Relaxed structures from a DFT study of a free-standing (101) film of 6 cation layers cut from tetragonal (P42/nmc) Hf0.5Zr0.5O2; indexed on a 3.6 × 3.6 × 5.2 Å cell, Hf and Zr in alternate planes, bare, doped with 1 Sr for Hf and 1 O vacancy per 45 Å² cell

They can include metastable forms, forms that only their symmetry keeps from distorting, and reference structures, such as a clean host or a free molecule. Many lattices were held, and may come from another functional. Learned potentials proposed many of the starting structures, and made any amorphous part.

A film (11 Hf, 47 O, 1 Sr and 12 Zr atoms), relaxed in r2SCAN+rVV10:
71
Lattice="7.1594 0 0 3.5797 6.2971 0 0 0 30.5" pbc="T T F"
O 3.592 0.173 6.988
O 7.203 0.176 6.98
O 5.336 3.668 7.184
O 8.916 3.679 7.185
Hf 3.554 4.594 7.825
Hf 7.133 4.593 7.814
Zr 1.699 1.341 7.892
Zr 5.288 1.375 7.907
O 3.523 2.258 8.478
O 7.106 2.265 8.486
O 5.366 5.772 8.736
O 8.964 5.787 8.722
O 3.591 4.371 9.886
O 7.157 4.394 9.877
O 1.728 1.608 10.129
O 5.32 1.633 10.143
Hf 3.505 2.49 10.71
Hf 7.112 2.514 10.738
Zr 5.324 5.622 10.794
Zr 8.877 5.622 10.775
O 3.521 0.236 11.365
O 7.097 0.172 11.374
O 8.931 3.724 11.595
O 5.427 3.737 11.653
O 7.288 2.248 12.805
O 3.558 2.36 12.785
O 8.843 5.827 13.085
O 5.328 5.909 13.177
Hf 7.025 0.405 13.653
Hf 3.534 0.506 13.727
Zr 5.239 3.607 13.728
Zr 8.88 3.557 13.681
O 3.476 4.518 14.308
O 7.08 4.3 14.367
O 5.348 1.706 14.484
O 2.03 1.775 14.7
O 3.916 0.101 15.719
O 7.144 0.415 15.699
O 5.179 3.748 16.025
O 8.92 3.884 16.253
Zr 5.285 1.517 16.628
Hf 6.964 4.626 16.586
Zr 1.621 1.69 16.73
Hf 3.513 4.858 16.666
O 7.003 2.551 17.303
O 5.375 5.986 17.289
O 3.513 2.079 17.437
O 9.391 6.15 17.754
O 3.95 4.341 18.619
O 7.181 4.782 18.639
O 1.565 1.719 18.995
O 5.367 1.851 19.366
Zr 5.301 5.836 19.4
Hf 3.397 2.606 19.636
Hf 7.092 2.933 19.685
Zr 8.845 5.934 19.781
O 8.985 3.911 20.234
O 3.366 0.458 20.391
O 0.128 0.095 20.512
O 5.694 4.285 20.662
O 7.088 2.5 21.672
O 3.764 2.625 21.669
O 8.882 6.017 21.862
Hf 7.064 0.609 22.548
Zr 3.672 0.696 22.623
Zr 5.423 3.699 22.606
Sr 8.97 3.741 22.771
O 1.78 1.211 23.159
O 3.948 4.994 23.173
O 6.835 5.015 23.233
O 5.402 1.672 23.52

A film (11 Hf, 47 O, 1 Sr and 12 Zr atoms), relaxed in r2SCAN+rVV10:
71
Lattice="7.1594 0 0 3.5797 6.2971 0 0 0 30.5" pbc="T T F"
O 3.61 0.256 7.001
O 7.172 0.255 6.998
O 8.962 3.747 7.193
O 5.384 3.752 7.191
Hf 3.595 4.669 7.828
Hf 7.173 4.668 7.828
Zr 1.797 1.438 7.911
Zr 5.374 1.421 7.908
O 3.59 2.341 8.49
O 7.17 2.337 8.492
O 8.969 5.846 8.741
O 5.387 5.853 8.73
O 3.603 4.46 9.894
O 7.174 4.458 9.891
O 1.803 1.693 10.139
O 5.378 1.691 10.14
Hf 3.591 2.577 10.734
Hf 7.168 2.574 10.728
Zr 5.376 5.692 10.785
Zr 8.962 5.693 10.799
O 3.587 0.275 11.374
O 7.17 0.288 11.371
O 5.389 3.793 11.622
O 8.972 3.793 11.626
O 3.62 2.374 12.815
O 7.18 2.388 12.813
O 5.368 5.933 13.112
O 8.963 5.954 13.127
Hf 3.573 0.509 13.684
Hf 7.174 0.527 13.707
Zr 5.374 3.648 13.698
Zr 8.931 3.639 13.711
O 3.573 4.484 14.316
O 7.154 4.528 14.297
O 1.81 1.765 14.562
O 5.438 1.773 14.592
O 3.582 0.365 15.737
O 7.296 0.3 15.762
O 8.907 3.868 16.042
O 5.376 3.925 16.089
Hf 3.522 4.725 16.592
Zr 1.782 1.585 16.663
Zr 5.33 1.662 16.653
Hf 7.145 4.805 16.66
O 3.556 2.525 17.246
O 7.147 2.399 17.313
O 8.971 6.014 17.375
O 5.577 6.075 17.626
O 7.353 4.532 18.713
O 3.597 4.694 18.658
O 5.291 1.763 18.975
O 1.817 1.886 19.189
Zr 8.963 5.865 19.423
Hf 7.058 2.665 19.623
Hf 3.581 2.862 19.67
Zr 5.393 5.847 19.726
O 5.405 3.892 20.29
O 7.056 0.435 20.353
O 3.749 0.26 20.453
O 9.209 4.237 20.619
O 7.372 2.616 21.649
O 3.515 2.537 21.68
O 5.38 6.013 21.826
Hf 3.515 0.636 22.535
Zr 7.307 0.681 22.567
Zr 9.026 3.704 22.583
Sr 5.424 3.743 22.778
O 5.408 1.209 23.109
O 7.563 5.011 23.145
O 3.293 5.018 23.189
O 1.851 1.667 23.502

A film (11 Hf, 47 O, 1 Sr and 12 Zr atoms), relaxed in r2SCAN+rVV10:
71
Lattice="7.1594 0 0 3.5797 6.2971 0 0 0 30.8" pbc="T T F"
O 7.644 6.042 7.013
O 7.155 0.316 7.092
O 5.143 3.561 7.229
O 8.936 3.541 7.629
Zr 5.217 1.154 7.87
Hf 6.905 4.426 7.975
Hf 3.552 4.682 8.022
Zr 1.454 1.486 8.195
O 5.353 5.755 8.693
O 3.499 1.694 8.813
O 6.845 2.371 8.759
O 9.392 5.951 9.15
O 3.991 4.044 9.92
O 7.161 4.592 9.986
O 1.468 1.502 10.298
O 5.317 1.633 10.928
Hf 3.334 2.373 10.923
Zr 5.232 5.585 10.865
Hf 7.026 2.714 11.021
Zr 8.708 5.792 11.118
O 8.922 3.754 11.614
O 3.272 0.34 11.673
O 3.526 5.96 11.816
O 5.823 4.029 12.089
O 7.581 2.049 12.896
O 3.581 2.593 12.961
O 8.652 5.818 13.292
Zr 8.831 3.6 13.807
Hf 6.918 0.396 13.922
O 5.338 5.953 13.902
Hf 3.48 0.721 14.015
Zr 5.138 3.802 14.085
O 5.354 1.782 14.608
O 3.294 4.645 14.644
O 7.12 3.986 14.77
O 2.251 2.049 15.061
O 4.031 0.075 15.887
O 7.16 0.61 15.941
O 5.087 3.826 16.263
Zr 5.266 1.616 16.837
O 8.923 3.978 16.845
Hf 6.934 4.699 16.869
Zr 1.58 1.846 17.046
Hf 3.483 5.027 16.96
O 5.379 6.093 17.513
O 6.904 2.672 17.613
O 3.537 2.008 17.762
O 5.879 0.051 18.053
O 3.994 4.409 18.854
O 7.17 4.933 18.914
O 1.527 1.838 19.249
Zr 5.287 5.953 19.659
O 5.359 1.962 19.757
Hf 3.386 2.712 19.914
Hf 7.071 3.072 19.967
Zr 8.815 6.08 20.062
O 8.985 4.036 20.485
O 3.321 0.588 20.676
O 0.124 0.186 20.789
O 5.691 4.421 20.941
O 7.091 2.627 21.95
O 3.742 2.754 21.95
O 8.861 6.142 22.129
Hf 7.054 0.729 22.815
Zr 3.652 0.823 22.902
Zr 5.41 3.822 22.881
Sr 8.958 3.868 23.044
O 1.764 1.334 23.442
O 3.935 5.118 23.449
O 6.82 5.139 23.512
O 5.39 1.795 23.787

A film (11 Hf, 47 O, 1 Sr and 12 Zr atoms), relaxed in r2SCAN+rVV10:
71
Lattice="7.1594 0 0 3.5797 6.2971 0 0 0 30.5" pbc="T T F"
O 3.613 0.274 6.996
O 7.178 0.271 7.008
O 5.377 3.766 7.192
O 8.968 3.763 7.195
Hf 3.596 4.684 7.826
Hf 7.173 4.687 7.834
Zr 5.37 1.443 7.907
Zr 1.791 1.454 7.916
O 3.589 2.347 8.511
O 7.167 2.365 8.479
O 5.401 5.868 8.734
O 8.958 5.863 8.738
O 3.602 4.48 9.886
O 7.175 4.472 9.904
O 1.787 1.709 10.144
O 5.389 1.703 10.14
Hf 3.592 2.59 10.741
Hf 7.164 2.591 10.732
Zr 5.374 5.704 10.793
Zr 8.963 5.711 10.79
O 3.589 0.312 11.349
O 7.167 0.282 11.403
O 5.366 3.805 11.626
O 8.991 3.81 11.624
O 3.619 2.39 12.846
O 7.166 2.401 12.797
O 5.391 5.948 13.109
O 8.941 5.963 13.125
Hf 3.576 0.518 13.678
Hf 7.168 0.53 13.714
Zr 5.379 3.652 13.714
Zr 8.949 3.676 13.703
O 7.162 4.504 14.333
O 3.587 4.558 14.268
O 1.75 1.769 14.536
O 5.479 1.784 14.624
O 3.556 0.37 15.695
O 7.25 0.314 15.837
O 8.982 3.901 16.003
O 5.339 3.97 16.093
Zr 1.812 1.608 16.575
Hf 3.538 4.734 16.639
Zr 5.408 1.647 16.704
Hf 7.164 4.785 16.662
O 7.212 2.563 17.161
O 3.574 2.5 17.254
O 8.826 5.99 17.435
O 5.671 6.129 17.644
O 3.612 4.915 18.694
O 7.246 4.559 18.807
O 5.639 1.629 19.013
O 1.466 1.589 19.425
Zr 8.932 5.842 19.516
Sr 3.556 2.666 19.732
Zr 5.267 5.875 19.661
Hf 7.099 2.799 19.827
O 5.428 3.962 20.542
O 3.748 0.282 20.643
O 6.887 0.052 20.793
O 8.831 4.028 20.805
O 6.958 2.513 21.931
O 5.369 5.9 22.055
O 3.755 2.586 22.206
Zr 5.367 3.931 22.533
Hf 3.51 0.607 22.671
Hf 7.186 0.558 22.716
Zr 8.966 3.618 22.761
O 7.269 4.741 23.308
O 3.441 4.805 23.342
O 5.345 0.761 23.441
O 1.735 1.642 23.504

A film (11 Hf, 47 O, 1 Sr and 12 Zr atoms), relaxed in r2SCAN+rVV10:
71
Lattice="7.1594 0 0 3.5797 6.2971 0 0 0 30.5" pbc="T T F"
O 3.581 0.243 6.992
O 7.123 0.243 7.023
O 5.327 3.746 7.187
O 8.927 3.723 7.201
Hf 3.553 4.648 7.827
Hf 7.124 4.658 7.837
Zr 1.74 1.44 7.927
Zr 5.324 1.39 7.906
O 3.55 2.311 8.519
O 7.113 2.349 8.475
O 5.366 5.838 8.732
O 8.901 5.825 8.745
O 7.133 4.444 9.917
O 3.548 4.451 9.883
O 1.733 1.682 10.134
O 5.354 1.655 10.151
Hf 3.552 2.557 10.738
Hf 7.115 2.564 10.735
Zr 5.339 5.665 10.785
Zr 8.915 5.677 10.805
O 3.533 0.297 11.347
O 7.14 0.235 11.421
O 5.308 3.776 11.618
O 8.947 3.761 11.628
O 3.583 2.368 12.846
O 7.089 2.375 12.796
O 5.375 5.873 13.138
O 8.881 5.918 13.1
Hf 3.541 0.506 13.694
Hf 7.139 0.484 13.682
Zr 5.334 3.631 13.731
Zr 8.926 3.622 13.7
O 3.518 4.535 14.273
O 7.16 4.418 14.414
O 1.716 1.744 14.519
O 5.381 1.698 14.571
O 3.472 0.323 15.721
O 7.231 0.304 15.768
O 5.259 3.859 16.031
O 9.009 3.759 16.15
Zr 1.732 1.572 16.629
Zr 5.341 1.554 16.602
Hf 7.14 4.697 16.658
Hf 3.55 4.779 16.693
O 7.067 2.482 17.163
O 8.914 5.963 17.353
O 3.591 2.265 17.468
O 5.406 5.949 17.499
O 3.729 4.513 18.791
O 7.051 4.53 18.777
O 1.618 1.743 18.932
O 5.381 1.956 19.375
Zr 5.358 5.813 19.547
Hf 3.431 2.578 19.581
Sr 8.962 5.858 19.723
Zr 7.136 2.776 19.85
O 9.036 3.63 20.546
O 3.272 0.554 20.623
O 0.311 0.427 20.783
O 5.583 4.257 20.853
O 3.718 2.697 21.894
O 7.23 2.724 22.031
O 8.91 5.727 22.196
Zr 9.176 3.649 22.505
Hf 3.695 0.637 22.66
Hf 7.103 0.605 22.734
Zr 5.454 3.717 22.777
O 1.845 1.43 23.294
O 3.795 4.889 23.348
O 6.685 5.142 23.44
O 5.416 1.624 23.508

A film (11 Hf, 47 O, 1 Sr and 12 Zr atoms), relaxed in r2SCAN+rVV10:
71
Lattice="7.1594 0 0 3.5797 6.2971 0 0 0 30.8" pbc="T T F"
O 4.152 6.096 7.024
O 3.664 0.369 7.103
O 8.811 3.615 7.24
O 5.444 3.595 7.64
Zr 1.724 1.209 7.882
Hf 3.414 4.48 7.986
Hf 7.22 4.735 8.033
Zr 5.122 1.54 8.207
O 9.021 5.809 8.704
O 7.166 1.748 8.824
O 3.354 2.424 8.77
O 5.898 6.004 9.161
O 7.658 4.098 9.931
O 3.669 4.643 9.997
O 5.137 1.558 10.31
O 1.826 1.688 10.94
Hf 7.004 2.427 10.94
Zr 8.9 5.64 10.873
Hf 3.535 2.767 11.034
Zr 5.216 5.845 11.128
O 5.431 3.81 11.63
O 6.942 0.391 11.679
O 7.193 6.014 11.823
O 2.326 4.082 12.097
O 4.09 2.107 12.911
O 7.244 2.635 12.978
O 5.161 5.881 13.312
Zr 5.342 3.655 13.827
Hf 3.432 0.445 13.924
O 9.005 6.018 13.887
Hf 7.142 0.777 14.03
Zr 8.825 3.877 14.096
O 1.874 1.844 14.606
O 6.972 4.685 14.651
O 3.639 4.078 14.775
O 5.91 2.105 15.095
O 0.485 0.168 15.935
O 3.665 0.617 15.94
O 8.79 3.934 16.279
Zr 1.824 1.693 16.776
O 5.439 4.07 16.895
Hf 3.469 4.757 16.93
Hf 7.161 5.102 16.984
Zr 5.377 1.883 17.119
O 3.483 2.686 17.548
O 9.001 6.126 17.605
O 7.328 2.262 17.737
O 2.371 0.194 18.114
O 7.479 4.575 18.968
O 3.674 5.086 18.96
O 5.522 1.738 19.331
Zr 8.933 5.943 19.796
Sr 3.517 2.812 20.04
Hf 7.092 2.895 20.048
Zr 5.227 6.031 20.059
O 1.471 1.695 20.171
O 5.489 4.077 20.785
O 3.746 0.33 20.931
O 6.827 0.093 21.112
O 8.796 4.178 21.11
O 6.902 2.595 22.222
O 5.342 5.98 22.338
O 3.757 2.679 22.468
Zr 5.376 4.001 22.804
Hf 3.495 0.697 22.948
Hf 7.16 0.658 23.017
Zr 8.949 3.72 23.043
O 7.247 4.834 23.595
O 3.416 4.892 23.631
O 5.319 0.854 23.744
O 1.727 1.731 23.776

A film (11 Hf, 47 O, 1 Sr and 12 Zr atoms), relaxed in r2SCAN+rVV10:
71
Lattice="7.1594 0 0 3.5797 6.2971 0 0 0 31" pbc="T T F"
O 5.454 3.996 7.01
O 3.557 0.425 7.327
O 8.585 3.283 7.276
O 7.234 0.515 7.386
Zr 1.89 1.478 8.019
Hf 3.841 4.728 8.021
Hf 7.117 4.481 8.08
Zr 5.311 1.214 8.182
O 3.727 2.701 8.609
O 9.035 5.482 8.623
O 5.415 5.653 8.864
O 6.696 2.626 9.072
O 4.753 1.041 10.205
O 1.921 1.552 10.157
O 3.605 4.626 10.215
O 7.242 4.773 10.362
Hf 3.632 2.622 10.862
Zr 5.294 5.655 10.94
Zr 9.056 5.579 10.987
Hf 7.334 2.65 11.059
O 7.096 0.571 11.373
O 5.398 3.572 11.593
O 9.089 3.521 11.749
O 3.907 1.907 12.747
O 5.735 6.006 12.851
O 7.189 2.676 13.118
O 8.602 5.702 13.051
Zr 5.299 3.405 13.826
Sr 7.179 0.422 13.88
O 3.561 4.298 13.958
Hf 3.568 0.46 14.139
Zr 8.764 3.73 14.055
O 6.888 4.592 14.731
O 5.238 1.645 14.906
O 2.046 1.811 14.88
O 0.368 0.019 16.122
O 8.963 4.301 16.147
O 3.606 0.298 16.311
O 5.101 3.793 16.377
Zr 1.685 1.323 16.939
Hf 6.952 4.573 16.89
Zr 5.177 1.693 17.02
O 7.143 2.462 17.007
Hf 3.47 4.75 17.224
O 3.317 2.531 17.679
O 5.467 5.757 18.04
O 9.318 6.271 18.084
O 7.604 4.299 18.882
O 5.347 2.382 19.181
O 1.486 1.735 19.289
O 3.577 4.584 19.367
Hf 3.359 2.555 19.838
Zr 8.804 5.63 19.965
O 3.535 0.458 20.089
Zr 5.154 5.974 20.066
Hf 7.049 2.76 20.15
O 6.861 0.567 20.69
O 8.965 3.728 20.98
O 5.851 4.3 21.075
O 4.018 2.424 21.809
O 1.729 0.342 22.217
O 8.648 5.985 22.216
O 7.172 2.568 22.299
Hf 6.839 0.561 22.764
Zr 5.382 3.692 22.993
Zr 8.752 3.896 23.033
Hf 3.485 0.917 23.056
O 3.587 4.853 23.369
O 6.98 4.778 23.777
O 5.38 1.706 23.869
O 2.357 2.304 23.99

A film (11 Hf, 47 O, 1 Sr and 12 Zr atoms), relaxed in r2SCAN+rVV10:
71
Lattice="7.1594 0 0 3.5797 6.2971 0 0 0 30.5" pbc="T T F"
O 3.56 0.298 6.981
O 7.128 0.298 6.983
O 5.354 3.775 7.172
O 8.934 3.802 7.16
Hf 3.563 4.706 7.804
Hf 7.144 4.706 7.805
Zr 1.782 1.453 7.886
Zr 5.363 1.479 7.895
O 3.551 2.385 8.471
O 7.162 2.385 8.471
O 5.349 5.888 8.708
O 8.928 5.878 8.716
O 3.602 4.506 9.871
O 7.1 4.505 9.873
O 1.776 1.688 10.132
O 5.355 1.738 10.1
Hf 3.554 2.618 10.703
Hf 7.156 2.616 10.705
Zr 5.352 5.72 10.784
Zr 8.932 5.728 10.761
O 3.589 0.312 11.382
O 7.117 0.312 11.379
O 8.933 3.839 11.535
O 5.349 3.796 11.63
O 3.437 2.426 12.772
O 7.268 2.425 12.771
O 8.933 5.861 13.134
O 5.352 5.972 13.084
Hf 3.581 0.562 13.656
Hf 7.125 0.563 13.66
Zr 5.349 3.687 13.701
Zr 8.934 3.667 13.656
O 5.351 1.756 14.305
O 3.58 4.491 14.375
O 7.124 4.489 14.364
O 1.77 1.785 14.581
O 3.485 0.335 15.745
O 7.214 0.331 15.741
O 8.941 3.876 16.046
O 5.346 3.952 16.131
Zr 1.774 1.624 16.607
Sr 5.352 1.622 16.638
Zr 7.147 4.796 16.643
Hf 3.557 4.813 16.653
O 5.332 6.055 17.511
O 3.372 2.487 17.671
O 7.333 2.489 17.673
O 8.956 5.798 17.68
O 3.709 4.646 18.973
O 7.006 4.658 18.984
O 1.777 1.496 19.474
Zr 5.353 5.763 19.54
Zr 8.937 5.662 19.672
Hf 3.433 2.654 19.752
Hf 7.28 2.656 19.753
O 3.908 0.642 20.315
O 6.809 0.64 20.31
O 8.937 3.766 20.414
O 5.357 3.185 20.453
O 5.353 5.753 21.585
O 3.304 2.508 21.929
O 7.411 2.505 21.93
O 8.941 5.679 22.006
Hf 3.482 0.482 22.508
Hf 7.237 0.481 22.508
Zr 5.355 3.512 22.573
Zr 8.937 3.792 22.646
O 5.355 1.561 23.237
O 3.704 4.638 23.305
O 7.012 4.642 23.297
O 1.78 1.055 23.519

A film (11 Hf, 47 O, 1 Sr and 12 Zr atoms), relaxed in r2SCAN+rVV10:
71
Lattice="7.1594 0 0 3.5797 6.2971 0 0 0 30.8" pbc="T T F"
O 3.563 0.327 6.996
O 7.13 0.328 6.991
O 5.341 3.807 7.184
O 8.919 3.832 7.172
Hf 3.55 4.738 7.817
Hf 7.131 4.735 7.818
Zr 1.755 1.485 7.899
Zr 5.334 1.508 7.906
O 3.535 2.418 8.48
O 7.142 2.413 8.484
O 5.34 5.919 8.722
O 8.925 5.909 8.729
O 3.589 4.537 9.886
O 7.093 4.535 9.883
O 1.763 1.721 10.144
O 5.336 1.767 10.115
Hf 7.14 2.647 10.717
Hf 3.54 2.65 10.717
Zr 5.339 5.749 10.798
Zr 8.924 5.758 10.774
O 3.575 0.334 11.401
O 7.108 0.347 11.39
O 5.34 3.829 11.642
O 8.919 3.87 11.554
O 3.435 2.455 12.78
O 7.245 2.459 12.783
O 8.931 5.899 13.147
O 5.334 5.996 13.101
Hf 3.573 0.592 13.659
Hf 7.118 0.604 13.675
Zr 5.339 3.72 13.717
Zr 8.917 3.701 13.672
O 5.344 1.79 14.332
O 3.561 4.494 14.405
O 7.114 4.529 14.371
O 1.753 1.816 14.576
O 7.23 0.346 15.764
O 3.472 0.376 15.75
O 8.908 3.895 16.106
O 5.341 4.006 16.186
Zr 1.769 1.614 16.608
Sr 5.343 1.675 16.667
Hf 3.517 4.84 16.681
Zr 7.128 4.882 16.694
O 5.404 6.096 17.622
O 7.354 2.37 17.742
O 3.323 2.459 17.699
O 8.961 5.877 17.704
O 3.654 4.674 18.891
O 7.094 4.683 18.964
Zr 5.312 5.665 19.649
O 1.807 1.42 19.739
Hf 3.446 2.688 19.741
Hf 7.295 2.707 19.744
Zr 8.963 5.641 19.698
O 5.361 3.269 20.222
O 4.179 0.825 20.337
O 8.944 3.76 20.443
O 6.99 0.294 20.603
O 5.994 5.457 21.612
O 7.22 2.562 21.817
O 3.477 2.71 21.97
O 8.747 5.566 22.234
Hf 3.613 0.713 22.404
Hf 7.027 0.472 22.652
Zr 8.735 3.549 22.73
Zr 5.445 3.672 22.686
O 1.756 1.278 23.26
O 5.368 1.541 23.313
O 3.924 4.912 23.34
O 7.085 4.038 23.809

A film (11 Hf, 47 O, 1 Sr and 12 Zr atoms), relaxed in r2SCAN+rVV10:
71
Lattice="7.1594 0 0 3.5797 6.2971 0 0 0 31" pbc="T T F"
O 3.911 1.339 7
O 9.047 3.758 7.129
O 7.344 0.364 7.271
O 5.439 3.743 7.631
Zr 2.131 1.585 7.92
Zr 5.663 1.457 7.986
Hf 3.557 4.68 8.031
Hf 7.34 4.431 8.227
O 8.895 5.735 8.709
O 7.463 2.465 8.785
O 6.165 6.123 8.808
O 3.19 2.884 9.161
O 3.866 5.395 9.925
O 5.414 1.584 10.022
O 7.327 4.437 10.313
O 1.708 1.459 10.882
Zr 5.634 5.638 10.932
Zr 9.118 5.689 10.916
Hf 7.09 2.431 11.015
Hf 3.612 2.341 11.114
O 5.229 3.564 11.587
O 3.829 0.334 11.663
O 2.491 3.967 11.807
O 6.633 0.702 12.094
O 7.345 3.237 12.9
O 5.379 5.716 13.001
O 3.652 2.269 13.313
Zr 5.398 3.527 13.779
O 8.737 5.61 13.763
Zr 9.122 3.515 13.945
Hf 3.395 0.264 14.026
Hf 7.109 0.267 14.077
O 1.602 1.482 14.502
O 3.744 4.556 14.585
O 5.827 1.807 14.767
O 6.394 4.638 15.149
O 3.799 0.368 16.046
O 8.868 3.911 16.065
O 7.079 0.253 16.18
O 4.106 2.863 16.755
Zr 5.43 1.399 16.873
Sr 1.846 1.593 16.926
Zr 3.469 4.702 17.004
Hf 7.228 4.747 17.038
O 6.86 2.734 17.587
O 5.421 5.545 17.795
O 8.897 5.769 17.889
O 3.592 4.294 19.051
O 5.058 1.68 19.232
O 1.773 2.111 19.294
O 7.237 4.539 19.345
Hf 6.961 2.501 19.767
Zr 5.223 5.5 19.87
O 7.12 0.383 19.979
Zr 8.801 5.815 20.049
Hf 3.454 2.619 20.206
O 3.294 0.4 20.654
O 5.342 3.674 20.891
O 9.335 4.135 21.156
O 7.465 2.344 21.808
O 5.307 0.21 22.17
O 5.024 5.877 22.177
O 3.603 2.424 22.302
Hf 3.233 0.412 22.723
Hf 7.034 0.831 23.038
Zr 8.929 3.571 23.032
Zr 5.158 3.772 23.005
O 7.133 4.745 23.387
O 1.772 1.577 23.832
O 3.401 4.613 23.784
O 5.892 2.188 24
